Relaxed surfaces of ScSbRu2 (Fm-3m)

Miller indices refer to the conventional cell with roughly a = 6.4 Å. A slab's termination, or an adsorbate's site, needn't be the most stable one. Unless it was free, the lattice is the bulk crystal's, which may come from another functional.

A (110) slab (14 Ru, 7 Sb and 7 Sc atoms), relaxed in PBEsol:
28
Lattice="4.4609 0 0 0 6.3087 0 0 0 28.2827" pbc="T T F"
Sc 0 0 7.361
Sb 0 3.154 7.38
Ru 2.23 1.659 7.606
Ru 2.23 4.65 7.606
Sb 2.23 0 9.669
Ru 0 1.556 9.667
Sc 2.23 3.154 9.704
Ru 0 4.752 9.667
Sc 0 0 11.899
Ru 2.23 1.572 11.927
Sb 0 3.154 11.901
Ru 2.23 4.737 11.927
Sb 2.23 0 14.141
Ru 0 1.579 14.141
Sc 2.23 3.154 14.141
Ru 0 4.729 14.141
Sc 0 0 16.384
Ru 2.23 1.572 16.356
Sb 0 3.154 16.382
Ru 2.23 4.737 16.356
Sb 2.23 0 18.614
Ru 0 1.556 18.616
Sc 2.23 3.154 18.579
Ru 0 4.752 18.616
Ru 2.23 1.659 20.677
Ru 2.23 4.65 20.677
Sc 0 0 20.922
Sb 0 3.154 20.903

A (331) slab (32 Ru, 16 Sb and 16 Sc atoms), relaxed in PBEsol:
64
Lattice="8.9218 0 0 2.2304 9.7223 0 0 0 26.4784" pbc="T T F"
Sc 2.231 9.543 7.579
Sb 2.231 6.558 8.093
Sb 6.69 6.616 8.13
Ru 4.403 8.046 8.063
Ru 8.981 8.041 8.064
Ru 4.457 5.204 8.699
Ru 8.925 5.198 8.688
Sc 2.227 3.56 8.805
Sc 6.694 3.584 8.787
Ru 8.921 1.99 9.328
Ru 4.461 2.034 9.413
Sb 2.252 0.512 9.548
Sb 6.669 0.515 9.542
Ru 6.694 8.732 9.929
Ru 2.229 8.689 10.014
Sc 4.456 7.171 10.401
Sc 8.927 7.167 10.404
Ru 2.23 5.596 10.72
Ru 6.693 5.594 10.699
Sb 4.459 4.089 11.068
Sb 8.924 4.09 11.06
Ru 2.223 2.568 11.409
Ru 6.699 2.575 11.398
Sc 4.457 1.023 11.788
Sc 8.925 1.017 11.774
Ru 4.453 9.234 12.156
Ru 8.93 9.232 12.152
Sb 2.231 7.661 12.539
Sb 6.691 7.689 12.487
Ru 4.466 6.135 12.902
Ru 8.917 6.135 12.904
Sc 2.228 4.599 13.243
Sc 6.694 4.612 13.235
Ru 4.456 3.076 13.576
Ru 8.926 3.076 13.575
Sb 6.691 1.55 13.939
Sb 2.231 1.521 13.992
Ru 6.699 9.699 14.322
Ru 11.144 9.701 14.326
Sc 4.465 8.188 14.69
Sc 8.918 8.193 14.705
Ru 2.223 6.636 15.081
Ru 6.699 6.643 15.069
Sb 4.463 5.121 15.41
Sb 8.919 5.121 15.418
Ru 2.229 3.617 15.779
Ru 6.692 3.615 15.759
Sc 4.466 2.039 16.077
Sc 8.916 2.044 16.074
Ru 2.228 0.479 16.55
Ru 6.693 0.521 16.464
Sb 2.253 8.696 16.937
Sb 6.67 8.699 16.931
Ru 4.46 7.177 17.065
Ru 8.922 7.221 17.15
Sc 2.228 5.626 17.691
Sc 6.695 5.65 17.674
Ru 4.465 4.007 17.78
Ru 8.919 4.012 17.79
Sb 2.232 2.595 18.349
Ru 4.519 1.164 18.416
Ru 8.863 1.169 18.414
Sb 6.69 2.652 18.385
Sc 8.921 9.39 18.9

A (111) slab (16 Ru, 8 Sb and 8 Sc atoms), relaxed in PBEsol:
32
Lattice="4.4609 0 0 0 7.7265 0 0 0 29.4692" pbc="T T F"
Sc 0 0.031 7.609
Ru 0 2.496 8.566
Ru 2.23 6.48 8.566
Sb 2.23 1.327 9.232
Sb 0 5.117 9.193
Ru 2.23 3.892 10.137
Ru 0 7.715 10.202
Sc 0 2.572 11.099
Sc 2.23 6.445 11.106
Ru 2.23 1.28 12.006
Ru 0 5.159 11.986
Sb 0 0.006 12.925
Sb 2.23 3.859 12.876
Ru 0 2.579 13.836
Ru 2.23 6.437 13.835
Sc 2.23 1.298 14.745
Sc 0 5.14 14.724
Ru 0 0.002 15.634
Ru 2.23 3.86 15.633
Sb 2.23 6.433 16.544
Sb 0 2.58 16.593
Ru 2.23 1.279 17.483
Ru 0 5.158 17.464
Sc 2.23 3.866 18.371
Sc 0 7.72 18.364
Ru 0 2.547 19.332
Ru 2.23 6.45 19.267
Sb 0 5.112 20.237
Sb 2.23 1.322 20.276
Ru 2.23 3.943 20.903
Ru 0 7.685 20.903
Sc 2.23 6.408 21.86

A (210) slab (32 Ru, 16 Sb and 16 Sc atoms), relaxed in PBEsol:
64
Lattice="6.3087 0 0 0 14.1066 0 0 0 26.1853" pbc="T T F"
Sc 0 13.946 7.503
Sb 3.154 14.03 7.451
Ru 1.623 12.04 8.331
Ru 4.686 12.04 8.331
Ru 1.521 4.991 8.428
Ru 4.788 4.991 8.428
Sc 3.154 2.959 8.678
Sb 0 2.867 8.816
Sc 0 9.784 8.767
Sb 3.154 9.844 8.774
Ru 1.56 0.766 9.511
Ru 4.748 0.766 9.511
Ru 1.661 7.771 9.624
Ru 4.648 7.771 9.624
Sc 0 5.692 10.306
Sb 3.154 5.656 10.337
Sb 0 12.709 10.295
Sc 3.154 12.724 10.306
Ru 1.559 10.57 10.947
Ru 4.75 10.57 10.947
Ru 1.591 3.511 10.967
Ru 4.717 3.511 10.967
Sb 0 8.451 11.629
Sc 0 1.428 11.661
Sb 3.154 1.42 11.657
Sc 3.154 8.483 11.656
Ru 1.585 6.348 12.433
Ru 4.724 6.348 12.433
Ru 1.574 13.415 12.405
Ru 4.735 13.415 12.405
Sb 0 4.236 13.098
Sc 3.154 4.234 13.11
Sc 0 11.283 13.075
Sb 3.154 11.282 13.087
Ru 1.581 2.102 13.78
Ru 4.728 2.102 13.78
Ru 1.57 9.17 13.752
Ru 4.739 9.17 13.752
Sc 0 7.034 14.53
Sb 0 14.097 14.528
Sc 3.154 14.089 14.524
Sb 3.154 7.066 14.557
Ru 1.595 4.947 15.238
Ru 4.713 4.947 15.238
Ru 1.563 12.007 15.218
Ru 4.745 12.007 15.218
Sb 0 9.862 15.849
Sc 0 2.794 15.879
Sb 3.154 2.808 15.891
Sc 3.154 9.825 15.879
Ru 1.494 7.746 16.561
Ru 4.815 7.746 16.561
Ru 1.594 0.644 16.674
Ru 4.715 0.644 16.674
Sb 0 5.673 17.411
Sc 3.154 5.734 17.418
Sb 3.154 12.65 17.369
Sc 0 12.558 17.508
Ru 1.633 10.526 17.757
Ru 4.675 10.526 17.757
Ru 1.531 3.478 17.854
Ru 4.777 3.478 17.854
Sb 0 1.487 18.734
Sc 3.154 1.572 18.682
